Relaxed point defects in MgCd2Te2S (Imm2)

Each is one defect in a periodic cell, named by the atoms that it adds and removes. Nearby atoms may have rearranged, and its site needn't be the most stable one. Unless it was free, the lattice is the bulk crystal's, which may come from another functional.

Mg in place of one Te atom (Cd16Mg9S8Te15, charge +3, atomic moments summing to 0.3 μB), relaxed in r2SCAN+rVV10:
48
Lattice="0 -8.8379 6.177 0 8.8379 6.177 -13.3267 0 0" pbc="T T T"
Mg -0.1 -0.005 0.076
Cd -11.309 -2.258 2.627
Cd -11.319 2.3 2.607
Cd -2.082 -2.26 2.769
Cd -2.084 2.277 2.761
Mg -9.097 -0.009 3.032
Mg -6.567 -2.309 3.195
Mg -6.567 2.295 3.2
S -6.923 -0.006 4.29
S -6.677 -4.456 4.358
Te -2.084 0.01 4.41
S -6.666 4.445 4.353
Te -2.21 -4.417 4.492
Te -11.286 -4.296 4.504
Te -11.285 4.303 4.509
Te -2.197 4.426 4.494
Cd -8.782 -4.29 5.7
Cd -8.772 4.285 5.691
Cd -4.634 -4.462 5.896
Cd -4.452 0.002 5.89
Cd -4.624 4.464 5.894
Mg -0.116 -4.398 6.28
Mg -0.11 4.402 6.293
Cd -8.281 -0.004 6.447
Mg -0.415 0.001 6.57
S -0.051 -6.635 7.391
S -0.047 6.637 7.406
Te -8.766 -6.594 7.539
Te -4.619 -2.212 7.531
S -0.069 -2.218 7.46
Te -4.623 2.215 7.534
S -0.071 2.218 7.465
Te -8.76 6.582 7.529
Te -4.526 -6.676 7.571
Te -4.521 6.675 7.571
Te -8.932 -2.334 7.674
Te -8.934 2.332 7.668
Cd -2.174 -2.234 8.958
Cd -2.177 2.243 8.96
Cd -11.419 -2.227 9.053
Cd -11.417 2.234 9.053
Mg -6.696 -2.213 9.368
Mg -6.703 2.205 9.367
S -6.689 -0.003 10.473
Te -2.19 0.002 10.614
Te -11.242 0.002 10.71
Cd -8.739 -0.003 11.921
Cd -4.631 -0.002 11.979

Mg in place of one Te atom (Cd16Mg9S8Te15, charge +1, atomic moments summing to 0.4 μB), relaxed in r2SCAN+rVV10:
48
Lattice="0 -8.8379 6.177 0 8.8379 6.177 -13.3267 0 0" pbc="T T T"
Mg -0.076 0 0.047
Cd -2.049 -2.254 2.733
Cd -2.046 2.284 2.719
Cd -11.537 -1.472 2.897
Cd -11.542 1.447 2.897
Mg -6.616 -2.324 3.137
Mg -6.619 2.31 3.142
Mg -9.011 -0.014 3.169
S -6.688 -0.007 4.251
S -6.721 -4.466 4.368
Te -11.282 -4.059 4.371
Te -2.032 0.017 4.419
Te -11.282 4.05 4.366
S -6.711 4.455 4.366
Te -2.162 -4.393 4.517
Te -2.153 4.415 4.511
Cd -8.859 4.304 5.744
Cd -8.862 -4.318 5.758
Cd -4.522 0.011 5.789
Cd -4.638 -4.421 5.854
Cd -4.626 4.435 5.851
Cd -8.849 -0.018 6.017
Mg -13.293 -4.407 6.268
Mg -13.287 4.414 6.266
Mg -0.32 0.01 6.564
S -0.019 -6.636 7.369
S -0.028 6.638 7.375
Te -4.578 -2.185 7.527
S -0.008 -2.213 7.478
Te -4.574 2.204 7.532
S -0.011 2.228 7.487
Te -8.905 -6.6 7.627
Te -4.516 -6.629 7.562
Te -8.881 2.251 7.644
Te -8.896 6.582 7.614
Te -4.509 6.64 7.56
Te -8.884 -2.27 7.662
Cd -2.136 -2.251 8.946
Cd -2.135 2.276 8.956
Cd -11.335 -2.34 9.101
Cd -11.323 2.34 9.092
Mg -6.681 -2.193 9.363
Mg -6.686 2.186 9.357
S -6.685 -0.002 10.518
Te -2.186 0.009 10.597
Te -11.202 0.001 10.686
Cd -8.715 -0.004 12.047
Cd -4.615 0.007 12.012

Mg in place of one Te atom (Cd16Mg9S8Te15, charge -1, atomic moments summing to 0.4 μB), relaxed in r2SCAN+rVV10:
48
Lattice="0 -8.8379 6.177 0 8.8379 6.177 -13.3267 0 0" pbc="T T T"
Mg -0.025 0.023 0.016
Mg -11.366 -1.757 2.715
Cd -2.02 2.228 2.749
Cd -2.026 -2.164 2.763
Cd -11.426 1.468 2.753
Mg -6.647 -2.213 3.08
Mg -6.646 2.245 3.071
Cd -9.228 -0.086 3.77
S -6.596 0.018 4.163
S -6.721 -4.396 4.289
S -6.713 4.411 4.32
Te -11.255 -4.08 4.371
Te -11.281 4.03 4.353
Te -2.184 -4.359 4.493
Te -2.001 0.035 4.521
Te -2.172 4.404 4.515
Cd -4.672 -4.364 5.82
Cd -8.807 -4.277 5.81
Cd -4.592 0.031 5.778
Cd -8.851 4.268 5.781
Cd -4.661 4.399 5.84
Mg -13.321 -4.384 6.246
Cd -10.539 -0.08 6.292
Mg -13.295 4.434 6.254
Mg -13.234 0.03 6.443
S -0.044 -6.617 7.324
S -13.288 6.676 7.404
Te -8.857 -6.553 7.504
Te -4.48 -6.579 7.527
S -0.084 -2.278 7.511
Te -4.609 -2.165 7.546
Te -8.845 2.082 7.514
S -0.081 2.322 7.517
Te -8.888 6.555 7.51
Te -4.479 6.632 7.529
Te -8.837 -2.136 7.584
Te -4.602 2.203 7.568
Cd -2.165 -2.257 8.944
Cd -11.281 -2.414 8.992
Cd -2.155 2.275 8.959
Cd -11.26 2.368 8.964
Mg -6.771 2.204 9.339
Mg -6.739 -2.204 9.364
S -6.7 0.005 10.521
Te -11.218 -0.009 10.583
Te -2.189 0.004 10.611
Cd -8.777 0.012 12.038
Cd -4.634 0.029 12.016

Mg in place of one Te atom (Cd16Mg9S8Te15, charge -3, atomic moments summing to 0.4 μB), relaxed in r2SCAN+rVV10:
48
Lattice="0 -8.8379 6.177 0 8.8379 6.177 -13.3267 0 0" pbc="T T T"
Mg -13.233 0.083 0.159
Cd -2.01 -2.125 2.699
Mg -11.412 -1.787 2.717
Cd -1.993 2.263 2.659
Mg -6.673 2.218 3.036
Mg -6.697 -2.175 3.064
Cd -9.261 0.169 3.572
Cd -12.03 0.876 3.578
S -6.544 0.011 4.156
S -6.675 -4.351 4.287
Te -11.298 3.913 4.288
S -6.707 4.388 4.288
Te -11.244 -4.083 4.367
Te -2.176 -4.308 4.46
Te -2.025 0.069 4.479
Te -2.185 4.397 4.491
Cd -4.562 0.017 5.719
Cd -8.903 4.275 5.735
Cd -8.786 -4.292 5.816
Cd -4.642 -4.316 5.834
Cd -4.676 4.372 5.828
Cd -10.383 0.028 6.12
Mg -13.312 -4.352 6.236
Mg -13.26 4.38 6.189
Mg -13.134 0.055 6.325
S -0.012 -6.525 7.313
S -13.304 6.596 7.321
Te -4.493 -6.579 7.49
Te -8.89 -6.546 7.51
S -0.057 -2.214 7.477
S -0.081 2.293 7.512
Te -8.896 6.546 7.465
Te -4.506 6.625 7.505
Te -8.872 -2.119 7.581
Te -4.583 -2.131 7.585
Te -8.836 2.152 7.588
Te -4.588 2.181 7.581
Cd -2.107 -2.216 8.959
Cd -11.279 2.349 9.018
Cd -2.137 2.265 8.984
Cd -11.296 -2.465 9.068
Mg -6.768 -2.219 9.35
Mg -6.751 2.237 9.366
S -6.67 0.006 10.501
Te -11.204 -0.025 10.602
Te -2.097 0.015 10.675
Cd -4.594 0.017 11.98
Cd -8.75 0.051 12.041

Cd in place of one S atom (Cd17Mg8S7Te16, charge +2), relaxed in r2SCAN+rVV10:
48
Lattice="0 -8.8379 6.177 0 8.8379 6.177 -13.3267 0 0" pbc="T T T"
Cd -11.166 -2.316 2.785
Cd -2.166 -2.32 2.771
Cd -11.271 2.214 2.753
Cd -2.07 2.206 2.768
Mg -6.667 -2.233 3.218
Mg -6.663 2.205 3.22
S -6.657 -0.009 4.322
S -6.668 4.42 4.323
S -6.665 -4.435 4.359
Te -11.216 -0.027 4.417
Te -2.098 -0.042 4.418
Te -2.112 4.448 4.425
Te -11.226 4.454 4.416
Te -11.173 -4.505 4.616
Te -2.161 -4.504 4.607
Mg -0.008 -3.342 5.752
Cd -8.73 0.04 5.804
Cd -4.586 0.028 5.807
Cd -8.741 4.391 5.806
Cd -4.599 4.387 5.808
Mg -13.309 7.8 5.784
Cd -8.648 -4.402 5.949
Cd -4.681 -4.391 5.947
Mg -13.32 0.172 6.228
Mg -0.002 4.258 6.228
Cd 0 -6.604 6.715
S -13.325 2.214 7.498
Te -8.803 -6.631 7.61
Te -4.525 -6.626 7.606
Te -8.756 -2.141 7.56
Te -4.548 -2.142 7.573
S -13.322 -1.857 7.582
Te -8.804 2.213 7.57
Te -4.52 2.207 7.567
S 0.001 6.282 7.591
Te -8.772 6.564 7.569
Te -4.564 6.563 7.568
Cd -11.157 -2.107 8.94
Cd -11.24 2.216 8.917
Cd -2.084 2.207 8.917
Cd -2.15 -2.105 8.96
Mg -6.659 -2.194 9.394
Mg -6.661 2.205 9.371
S -6.656 0.008 10.535
Te -11.149 0.081 10.769
Te -2.153 0.085 10.788
Cd -8.64 -0.021 12.123
Cd -4.672 -0.02 12.125

Cd in place of one S atom (Cd17Mg8S7Te16, charge +4), relaxed in r2SCAN+rVV10:
48
Lattice="0 -8.8379 6.177 0 8.8379 6.177 -13.3267 0 0" pbc="T T T"
Cd -11.161 -2.303 2.711
Cd -2.149 -2.286 2.713
Cd -10.827 2.193 3.237
Cd -2.489 2.244 3.243
Mg -6.663 -2.241 3.305
Mg -6.651 2.216 3.255
S -6.66 -0.011 4.329
S -6.663 4.441 4.333
S -6.663 -4.437 4.431
Te -2.088 -0.131 4.547
Te -11.258 4.564 4.547
Te -11.167 -4.539 4.586
Te -2.138 -4.516 4.596
Te -11.23 -0.163 4.565
Te -2.09 4.598 4.585
Cd 0.001 -6.646 4.714
Mg -0.015 7.413 5.48
Mg -13.302 -3.121 5.571
Cd -8.683 -0.05 5.843
Cd -4.625 -0.046 5.832
Cd -8.712 4.487 5.817
Cd -4.646 4.494 5.856
Cd -8.651 -4.377 6.01
Cd -4.671 -4.377 5.999
Mg -0.005 0.191 6.36
Mg -13.323 4.21 6.394
Te -8.644 2.224 7.478
Te -4.685 2.216 7.487
Te -8.769 -6.616 7.633
Te -4.539 -6.61 7.624
Te -8.741 -2.157 7.648
Te -4.587 -2.155 7.634
S -0.003 -1.902 7.597
S -13.319 6.325 7.587
Te -8.734 6.581 7.637
S -0.001 2.191 7.688
Te -4.581 6.6 7.65
Cd -10.998 2.162 8.761
Cd -2.331 2.204 8.765
Cd -11.166 -2.107 8.897
Cd -2.169 -2.108 8.891
Mg -6.66 -2.17 9.481
Mg -6.668 2.216 9.469
S -6.662 0.028 10.607
Te -11.189 0.093 10.807
Te -2.146 0.106 10.787
Cd -8.634 -0.021 12.202
Cd -4.68 -0.017 12.191

Cd in place of one S atom (Cd17Mg8S7Te16, charge -2), relaxed in r2SCAN+rVV10:
48
Lattice="0 -8.8379 6.177 0 8.8379 6.177 -13.3267 0 0" pbc="T T T"
Te -8.833 -2.135 1.512
Cd -13.082 1.405 1.466
Cd -11.359 -2.092 2.86
Cd -2.036 -2.146 2.914
Mg -6.665 -2.095 3.229
Mg -6.629 2.236 3.284
S -6.668 -4.388 4.222
Te -11.236 0.315 4.266
Te -2.118 0.274 4.276
S -6.653 4.454 4.41
Te -11.282 -4.365 4.541
S -6.666 0.058 4.453
Te -2.218 4.356 4.506
Te -2.062 -4.403 4.584
Te -11.089 4.489 4.634
Cd -8.727 -4.44 5.743
Cd -4.626 -4.455 5.764
Cd -8.908 0.028 5.782
Cd -4.435 0.015 5.805
Cd -8.664 4.478 6.015
Cd -4.582 4.462 5.961
Mg -0.007 -0.03 6.095
Mg -0.038 8.11 6.115
Mg -0.036 4.14 6.204
Mg -13.293 -4.527 6.682
S -0.012 -2.125 7.418
Te -8.568 -6.614 7.504
Te -4.671 -6.631 7.517
Te -8.813 -2.226 7.494
Te -4.538 -2.24 7.5
S -0.024 2.051 7.466
S -0.048 6.171 7.539
Te -8.825 2.183 7.622
Te -4.515 2.187 7.62
Te -4.515 6.666 7.666
Cd -2.012 -5.988 8.148
Cd -11.125 -5.688 8.257
Cd -2.082 -2.296 8.916
Cd -11.27 -2.238 8.917
Cd -11.313 2.285 8.988
Cd -2.045 2.26 9.021
Mg -6.674 -2.241 9.298
Mg -6.671 2.169 9.375
S -6.692 -0.064 10.497
Te -2.182 -0.069 10.614
Te -11.205 -0.019 10.612
Cd -8.775 -0.021 12.032
Cd -4.625 -0.038 12.036

Cd in place of one S atom (Cd17Mg8S7Te16, charge -4), loosely relaxed in r2SCAN+rVV10:
48
Lattice="0 -8.8379 6.177 0 8.8379 6.177 -13.3267 0 0" pbc="T T T"
Mg -13.155 -0.068 0.397
Cd -12.044 2.382 1.72
Cd -2.132 -1.971 2.638
Cd -1.34 1.798 2.707
Cd -11.257 -1.957 2.753
Mg -6.683 2.216 3.08
Mg -6.693 -2.151 3.214
S -6.66 -4.405 4.295
Te -11.068 -4.243 4.361
Te -2.14 -4.19 4.352
S -6.719 0.036 4.39
Te -11.21 0.277 4.381
Te -11.189 4.2 4.415
Te -2.164 4.185 4.416
S -6.701 4.366 4.406
Te -2.26 -0.079 4.741
Cd -4.557 -4.537 5.791
Cd -8.883 -0.016 5.842
Cd -4.536 4.435 5.844
Cd -8.681 -4.485 5.897
Cd -8.852 4.437 5.878
Cd -4.737 -0.027 6.025
Cd -1.086 -6.546 6.19
Mg -0.002 4.354 6.189
Mg -13.252 0.068 6.261
Mg -13.053 -4.198 6.368
S -13.322 6.481 7.44
S -13.258 -2.047 7.497
S -0.008 2.224 7.503
Te -8.774 6.706 7.545
Te -4.63 6.707 7.519
Te -8.908 -6.626 7.635
Te -4.453 -6.645 7.614
Te -4.655 -2.36 7.58
Te -8.806 -2.226 7.579
Te -8.817 2.2 7.616
Te -4.482 2.241 7.664
Cd -2.105 -2.465 8.827
Cd -11.244 -2.319 9.073
Cd -11.295 2.224 9.054
Cd -1.994 2.171 9.153
Mg -6.669 2.219 9.35
Mg -6.722 -2.289 9.419
S -6.648 -0.007 10.451
Te -2.093 -0.275 10.572
Te -11.163 -0.052 10.676
Cd -8.676 0.113 12.021
Cd -4.545 0.097 11.957

Cd in place of one S atom (Cd17Mg8S7Te16, charge +1, atomic moments summing to 0.4 μB), relaxed in r2SCAN+rVV10:
48
Lattice="0 -8.8379 6.177 0 8.8379 6.177 -13.3267 0 0" pbc="T T T"
Cd -11.139 1.836 2.629
Cd -2.126 -2.132 2.682
Cd -2.235 2.55 2.682
Cd -11.228 -2.415 2.892
Mg -6.729 -2.197 3.17
Mg -6.666 2.203 3.232
S -6.72 -4.41 4.297
S -6.643 -0.006 4.346
Te -2.07 0.181 4.275
Te -11.254 4.207 4.26
S -6.679 4.412 4.345
Te -2.29 -4.324 4.42
Te -11.123 -0.157 4.54
Te -2.199 4.574 4.551
Te -11.324 -4.598 4.701
Cd -8.831 4.362 5.739
Cd -4.5 0.053 5.752
Cd -8.732 -4.462 5.859
Cd -4.717 -4.307 5.867
Cd -8.65 -0.009 5.924
Cd -4.676 4.431 5.926
Mg -0.255 -3.775 6.125
Mg -0.02 0.152 6.174
Mg -13.289 4.294 6.172
Mg -13.046 8.28 6.191
Cd -0.025 -6.576 7.078
Te -8.695 -6.709 7.52
Te -4.641 -6.554 7.512
S -0.036 -1.883 7.541
S -13.322 2.222 7.455
S -13.279 6.331 7.538
Te -8.728 -2.264 7.562
Te -4.457 -2.103 7.564
Te -8.827 2.231 7.579
Te -4.493 2.189 7.584
Te -8.864 6.518 7.551
Te -4.601 6.688 7.561
Cd -11.2 -2.301 8.876
Cd -11.279 2.161 8.958
Cd -2.037 2.247 8.962
Cd -2.085 -2.011 9.073
Mg -6.6 -2.232 9.349
Mg -6.661 2.205 9.345
S -6.598 -0.017 10.472
Te -11.031 -0.1 10.601
Te -1.984 0.174 10.88
Cd -8.602 -0.104 12.039
Cd -4.579 0.041 12.024

Cd in place of one S atom (Cd17Mg8S7Te16, charge +3, atomic moments summing to 0.5 μB), relaxed in r2SCAN+rVV10:
48
Lattice="0 -8.8379 6.177 0 8.8379 6.177 -13.3267 0 0" pbc="T T T"
Cd -11.174 -2.257 2.721
Cd -2.158 -2.247 2.715
Cd -10.897 2.229 3.068
Cd -2.426 2.24 3.068
Mg -6.661 2.217 3.226
Mg -6.667 -2.203 3.267
S -6.659 0.015 4.339
S -6.665 4.415 4.347
S -6.66 -4.413 4.365
Te -11.149 -4.472 4.546
Te -2.171 -4.463 4.539
Te -11.203 -0.088 4.492
Te -2.109 -0.08 4.488
Te -11.227 4.545 4.505
Te -2.108 4.552 4.508
Cd -13.323 -6.701 5.749
Mg -13.324 7.649 5.668
Cd -4.613 0.013 5.844
Cd -8.657 -4.37 5.926
Cd -4.663 -4.361 5.923
Mg -13.325 -3.57 5.907
Cd -8.699 0.011 5.85
Cd -8.711 4.429 5.854
Cd -4.625 4.432 5.861
Mg -13.321 0.134 6.262
Mg -0.002 4.207 6.295
S 0.001 2.166 7.549
Te -8.744 -6.611 7.558
Te -4.579 -6.603 7.556
Te -8.73 -2.159 7.596
Te -4.588 -2.153 7.598
S -13.323 -1.915 7.586
Te -8.75 2.217 7.563
Te -4.575 2.216 7.561
S -0.001 6.279 7.581
Te -8.744 6.597 7.597
Te -4.59 6.604 7.597
Cd -11.15 -2.116 8.9
Cd -2.167 -2.108 8.901
Cd -11.168 2.219 8.861
Cd -2.157 2.221 8.861
Mg -6.662 2.223 9.415
Mg -6.66 -2.203 9.453
S -6.663 0.017 10.538
Te -11.172 0.089 10.767
Te -2.149 0.096 10.773
Cd -8.643 -0.026 12.119
Cd -4.684 -0.019 12.118

Cd in place of one S atom (Cd17Mg8S7Te16, charge -1, atomic moments summing to 0.4 μB), relaxed in r2SCAN+rVV10:
48
Lattice="0 -8.8379 6.177 0 8.8379 6.177 -13.3267 0 0" pbc="T T T"
Te -8.761 -2.061 1.44
Cd -11.062 3.124 2.281
Cd -2.15 1.725 2.354
Cd -11.303 -1.952 2.716
Cd -2.062 -2.461 2.99
Mg -6.594 -2.135 3.17
Mg -6.634 2.224 3.27
Te -11.286 0.449 4.148
S -6.575 -4.388 4.239
Te -2.098 4.084 4.24
Te -11.102 -4.2 4.404
S -6.694 0.028 4.404
S -6.637 4.429 4.4
Te -2.24 -0.131 4.539
Te -11.077 4.662 4.616
Te -1.927 -4.634 4.751
Cd -8.955 0.097 5.688
Cd -4.544 -4.522 5.795
Cd -8.626 -4.276 5.756
Cd -4.438 4.372 5.774
Cd -4.658 -0.055 5.976
Cd -8.635 4.495 6.011
Mg -13.265 0.085 6.111
Mg -0.056 4.23 6.141
Mg -0.382 8.308 6.329
Mg -12.957 -4.179 6.504
Cd -13.122 -6.919 7.325
Te -4.692 -6.747 7.482
Te -8.569 -6.471 7.485
Te -8.888 -2.086 7.507
S -13.261 -1.973 7.479
S -0.005 2.156 7.451
S -0.085 6.252 7.529
Te -4.592 -2.351 7.558
Te -8.834 2.2 7.601
Te -4.485 2.212 7.619
Te -4.439 6.528 7.591
Cd -2.069 -2.437 8.837
Cd -2.015 2.128 9.032
Cd -11.302 2.325 8.997
Cd -11.252 -1.919 9.089
Mg -6.753 -2.257 9.312
Mg -6.667 2.185 9.35
Te -2.295 -0.223 10.545
S -6.777 -0.05 10.463
Te -11.401 0.221 10.879
Cd -4.728 -0.147 11.994
Cd -8.819 0.109 12.03

Cd in place of one S atom (Cd17Mg8S7Te16, charge -3, atomic moments summing to 0.4 μB), relaxed in r2SCAN+rVV10:
48
Lattice="0 -8.8379 6.177 0 8.8379 6.177 -13.3267 0 0" pbc="T T T"
Mg -0.07 0.103 0.314
Cd -2.107 -2.102 2.64
Cd -11.296 -1.99 2.71
Cd -0.31 1.349 3.012
Mg -6.665 -2.157 3.139
Mg -6.733 2.2 3.159
S -6.701 -4.369 4.29
Te -11.192 -4.264 4.337
Te -2.165 -4.327 4.337
Te -2.058 4.03 4.265
S -6.693 -0.002 4.375
Te -11.141 4.211 4.432
S -6.658 4.353 4.409
Te -11.108 0.164 4.471
Te -2.259 -0.094 4.62
Cd -4.406 4.387 5.721
Cd -4.625 -4.47 5.811
Cd -8.771 -4.446 5.843
Cd -8.765 -0.082 5.933
Cd -8.791 4.441 5.88
Cd -4.7 -0.053 5.992
Mg -0.007 4.396 6.142
Mg -13.299 -4.149 6.249
Mg -13.285 0.037 6.224
Cd -1.655 -6.309 7.039
S -0.016 6.578 7.348
S -0.016 2.227 7.418
S -13.293 -2.033 7.505
Te -4.583 6.625 7.458
Te -8.791 6.709 7.532
Te -8.861 -6.631 7.578
Te -4.606 -6.65 7.561
Te -4.556 -2.321 7.632
Te -8.814 2.199 7.611
Te -4.531 2.235 7.6
Cd -11.791 -6.023 7.698
Te -8.844 -2.278 7.654
Cd -2.036 -2.427 8.982
Cd -2.044 2.148 8.979
Cd -11.31 2.235 8.968
Cd -11.317 -2.283 9.131
Mg -6.688 -2.313 9.395
Mg -6.677 2.232 9.364
S -6.686 -0.026 10.422
Te -2.126 -0.127 10.616
Te -11.272 0.047 10.731
Cd -8.721 0.084 11.978
Cd -4.626 0.052 11.967

Cd in place of one Te atom (Cd17Mg8S8Te15, charge +2), relaxed in r2SCAN+rVV10:
48
Lattice="0 -8.8379 6.177 0 8.8379 6.177 -13.3267 0 0" pbc="T T T"
Cd -11.21 -2.366 2.502
Cd -11.216 2.359 2.516
Cd -2.103 -2.268 2.689
Cd -2.092 2.281 2.685
Mg -6.639 -2.23 3.191
Mg -6.64 2.218 3.191
Cd -12.286 -0.005 3.814
S -6.663 -4.429 4.31
S -6.625 -0.006 4.32
S -6.655 4.42 4.305
Te -2.045 0.005 4.416
Te -2.194 -4.38 4.481
Te -11.197 -4.313 4.478
Te -11.191 4.316 4.482
Te -2.181 4.39 4.482
Cd -8.704 -4.445 5.805
Cd -4.552 0.002 5.842
Cd -8.694 4.446 5.8
Cd -4.649 -4.44 5.869
Cd -4.641 4.439 5.863
Mg -0.039 -8.837 6.176
Mg -0.052 -4.392 6.207
Mg -0.045 4.397 6.215
Cd -8.201 -0.001 6.255
Mg -0.495 0.001 6.71
S -0.031 -6.623 7.339
S -0.038 6.627 7.347
S -0.008 -2.238 7.445
S -0.012 2.238 7.449
Te -8.743 -6.664 7.532
Te -4.547 -6.665 7.543
Te -4.531 -2.211 7.536
Te -4.532 2.213 7.537
Te -8.738 6.664 7.526
Te -4.55 6.664 7.537
Te -8.869 -2.289 7.587
Te -8.867 2.291 7.582
Cd -2.104 -2.271 8.962
Cd -11.314 -2.233 9.013
Cd -11.312 2.234 9.01
Cd -2.107 2.279 8.965
Mg -6.663 -2.226 9.33
Mg -6.666 2.221 9.33
S -6.663 -0.002 10.43
Te -2.159 0.002 10.585
Te -11.181 0.001 10.665
Cd -8.69 0.005 11.946
Cd -4.621 0.002 11.957

Cd in place of one Te atom (Cd17Mg8S8Te15, charge +4), relaxed in r2SCAN+rVV10:
48
Lattice="0 -8.8379 6.177 0 8.8379 6.177 -13.3267 0 0" pbc="T T T"
Cd -11.109 -2.668 2.423
Cd -11.112 2.666 2.433
Cd -2.267 -2.372 2.838
Cd -0.109 -0.013 2.837
Cd -2.264 2.366 2.843
Mg -6.619 -2.23 3.241
Mg -6.623 2.229 3.24
S -6.617 -4.447 4.282
S -6.676 0 4.335
S -6.618 4.447 4.28
Te -2.165 -4.484 4.566
Te -11.154 -4.364 4.564
Te -2.128 -0.005 4.645
Te -11.153 4.369 4.567
Te -2.162 4.478 4.569
Cd -8.606 -4.454 5.805
Cd -8.602 4.482 5.808
Cd -4.668 -4.481 5.875
Cd -4.668 4.485 5.871
Cd -4.85 0.001 6.063
Mg -0.028 -4.358 6.235
Cd -8.304 0.011 6.24
Mg -0.025 4.34 6.238
Mg -0.424 -0.012 6.85
S -13.322 -6.797 7.48
Te -8.685 -6.668 7.541
S -13.27 -2.27 7.488
Te -4.486 -2.271 7.539
S -13.265 2.248 7.482
Te -4.491 2.274 7.541
Te -8.681 6.697 7.542
S -13.324 6.78 7.468
Te -4.562 -6.697 7.554
Te -8.804 -2.305 7.563
Te -8.803 2.327 7.562
Te -4.563 6.699 7.551
Cd -2.064 -2.286 8.932
Cd -2.062 2.286 8.919
Cd -11.215 -2.257 8.992
Cd -11.212 2.261 8.99
Mg -6.628 -2.204 9.321
Mg -6.63 2.203 9.326
S -6.604 -0.001 10.429
Te -2.151 0.003 10.514
Te -11.038 0.002 10.579
Cd -8.613 0.015 11.949
Cd -4.571 0.003 11.938
Mg -13.268 -0.005 12.083

Cd in place of one Te atom (Cd17Mg8S8Te15, charge -2), relaxed in r2SCAN+rVV10:
48
Lattice="0 -8.8379 6.177 0 8.8379 6.177 -13.3267 0 0" pbc="T T T"
Mg -13.304 -0.041 0.085
Cd -11.426 1.528 2.308
Cd -1.949 -2.148 2.696
Cd -2.003 2.238 2.72
Cd -10.836 -1.249 2.801
Mg -6.669 -2.231 3.068
Mg -6.7 2.114 3.141
S -6.737 -4.419 4.277
Te -11.181 -4.038 4.289
S -6.61 -0.08 4.28
Te -11.288 3.995 4.31
S -6.687 4.313 4.321
Te -2.247 -4.244 4.545
Te -2.069 0.042 4.5
Te -2.146 4.384 4.527
Cd -11.536 0.532 4.921
Cd -9.045 -0.572 5.272
Cd -8.839 -4.358 5.824
Cd -4.573 -0.002 5.774
Cd -8.863 4.168 5.773
Cd -4.74 -4.395 5.867
Cd -4.646 4.377 5.852
Mg -13.265 -4.276 6.131
Mg -13.258 4.452 6.291
Mg -0.159 0.137 6.64
S -0.167 -6.526 7.133
Te -8.876 1.918 7.427
Te -8.722 6.493 7.352
S -13.199 6.64 7.44
Te -8.788 -6.634 7.461
S -0.038 -2.204 7.518
Te -4.461 6.626 7.531
Te -4.527 -6.628 7.564
Te -4.594 -2.188 7.585
Te -4.558 2.186 7.585
Te -8.828 -2.231 7.66
S -0.116 2.388 7.666
Cd -2.138 -2.28 8.963
Cd -11.198 2.383 8.99
Cd -11.277 -2.386 9.062
Cd -2.182 2.338 9.123
Mg -6.806 2.214 9.248
Mg -6.712 -2.278 9.41
S -6.636 0.005 10.438
Te -11.199 0.007 10.605
Te -2.15 -0.022 10.644
Cd -8.694 -0.035 11.956
Cd -4.624 0.011 12.003

Cd in place of one Te atom (Cd17Mg8S8Te15, charge -4), relaxed in r2SCAN+rVV10:
48
Lattice="0 -8.8379 6.177 0 8.8379 6.177 -13.3267 0 0" pbc="T T T"
Mg -13.183 0.073 0.241
Cd -11.288 -1.458 2.328
Cd -1.996 -2.184 2.686
Cd -1.951 2.222 2.659
Mg -6.692 -2.164 3.13
Cd -11.086 1.27 3.083
Mg -6.703 2.173 3.056
S -6.48 0.009 4.242
S -6.66 -4.339 4.33
Te -11.211 -4.002 4.297
Te -11.244 4.039 4.3
S -6.712 4.363 4.257
Te -2.144 -4.314 4.522
Te -1.962 0.025 4.459
Te -2.234 4.285 4.553
Cd -11.311 -0.845 5.043
Cd -8.965 0.51 5.088
Cd -8.826 -4.24 5.833
Cd -4.457 0.016 5.759
Cd -8.853 4.28 5.777
Cd -4.623 -4.331 5.878
Cd -4.737 4.374 5.865
Mg -13.228 -4.319 6.242
Mg -13.266 4.299 6.178
Mg -13.318 -0.014 6.525
S -0.11 6.526 7.179
S -13.272 -6.496 7.352
Te -8.822 -6.543 7.436
Te -8.718 6.563 7.408
Te -4.487 -6.606 7.525
Te -8.835 -1.984 7.486
S -0.014 2.238 7.545
Te -4.522 6.634 7.525
S -0.122 -2.276 7.639
Te -4.555 -2.14 7.634
Te -8.833 2.143 7.607
Te -4.548 2.187 7.621
Cd -11.211 -2.387 9.029
Cd -2.083 2.287 9.014
Cd -2.147 -2.276 9.134
Cd -11.233 2.34 9.165
Mg -6.808 -2.23 9.322
Mg -6.738 2.273 9.369
S -6.611 0.02 10.452
Te -11.175 -0.069 10.666
Te -2.054 0.046 10.722
Cd -8.668 0.039 11.996
Cd -4.572 0.018 11.978

Cd in place of one Te atom (Cd17Mg8S8Te15, charge +1, atomic moments summing to 0.4 μB), loosely relaxed in r2SCAN+rVV10:
48
Lattice="0 -8.8379 6.177 0 8.8379 6.177 -13.3267 0 0" pbc="T T T"
Mg -0.019 -0.012 0.031
Cd -2.076 -2.262 2.655
Cd -2.079 2.255 2.654
Cd -11.328 -2.301 2.759
Cd -11.35 2.363 2.763
Mg -6.675 2.228 3.148
Mg -6.673 -2.249 3.152
Cd -11.926 0.021 4.084
S -6.666 -4.451 4.296
S -6.593 -0.009 4.271
S -6.655 4.435 4.281
Te -2.049 -0.002 4.367
Te -11.177 -4.477 4.483
Te -2.178 -4.369 4.469
Te -2.167 4.372 4.454
Te -11.172 4.512 4.494
Cd -8.703 -4.513 5.812
Cd -4.637 -4.436 5.842
Cd -4.51 -0.004 5.788
Cd -4.625 4.433 5.826
Cd -8.684 4.506 5.803
Mg -0.019 -4.419 6.199
Cd -8.204 0 6.167
Mg -0.021 4.41 6.205
Mg -0.454 0.01 6.596
S -0.034 -6.619 7.326
S -0.039 6.604 7.324
S -0.025 -2.224 7.406
S -0.033 2.231 7.426
Te -4.559 -6.659 7.525
Te -8.864 -2.273 7.516
Te -4.54 -2.203 7.522
Te -4.544 2.2 7.516
Te -8.866 2.273 7.515
Te -4.558 6.644 7.526
Te -8.86 -6.651 7.62
Te -8.838 6.642 7.602
Cd -11.312 -2.147 8.942
Cd -2.104 -2.266 8.952
Cd -11.311 2.168 8.954
Cd -2.118 2.274 8.961
Mg -6.691 -2.207 9.308
Mg -6.693 2.2 9.306
S -6.702 -0.003 10.457
Te -2.15 -0.002 10.592
Te -11.162 0.005 10.674
Cd -4.625 -0.007 11.952
Cd -8.695 0.001 12.054
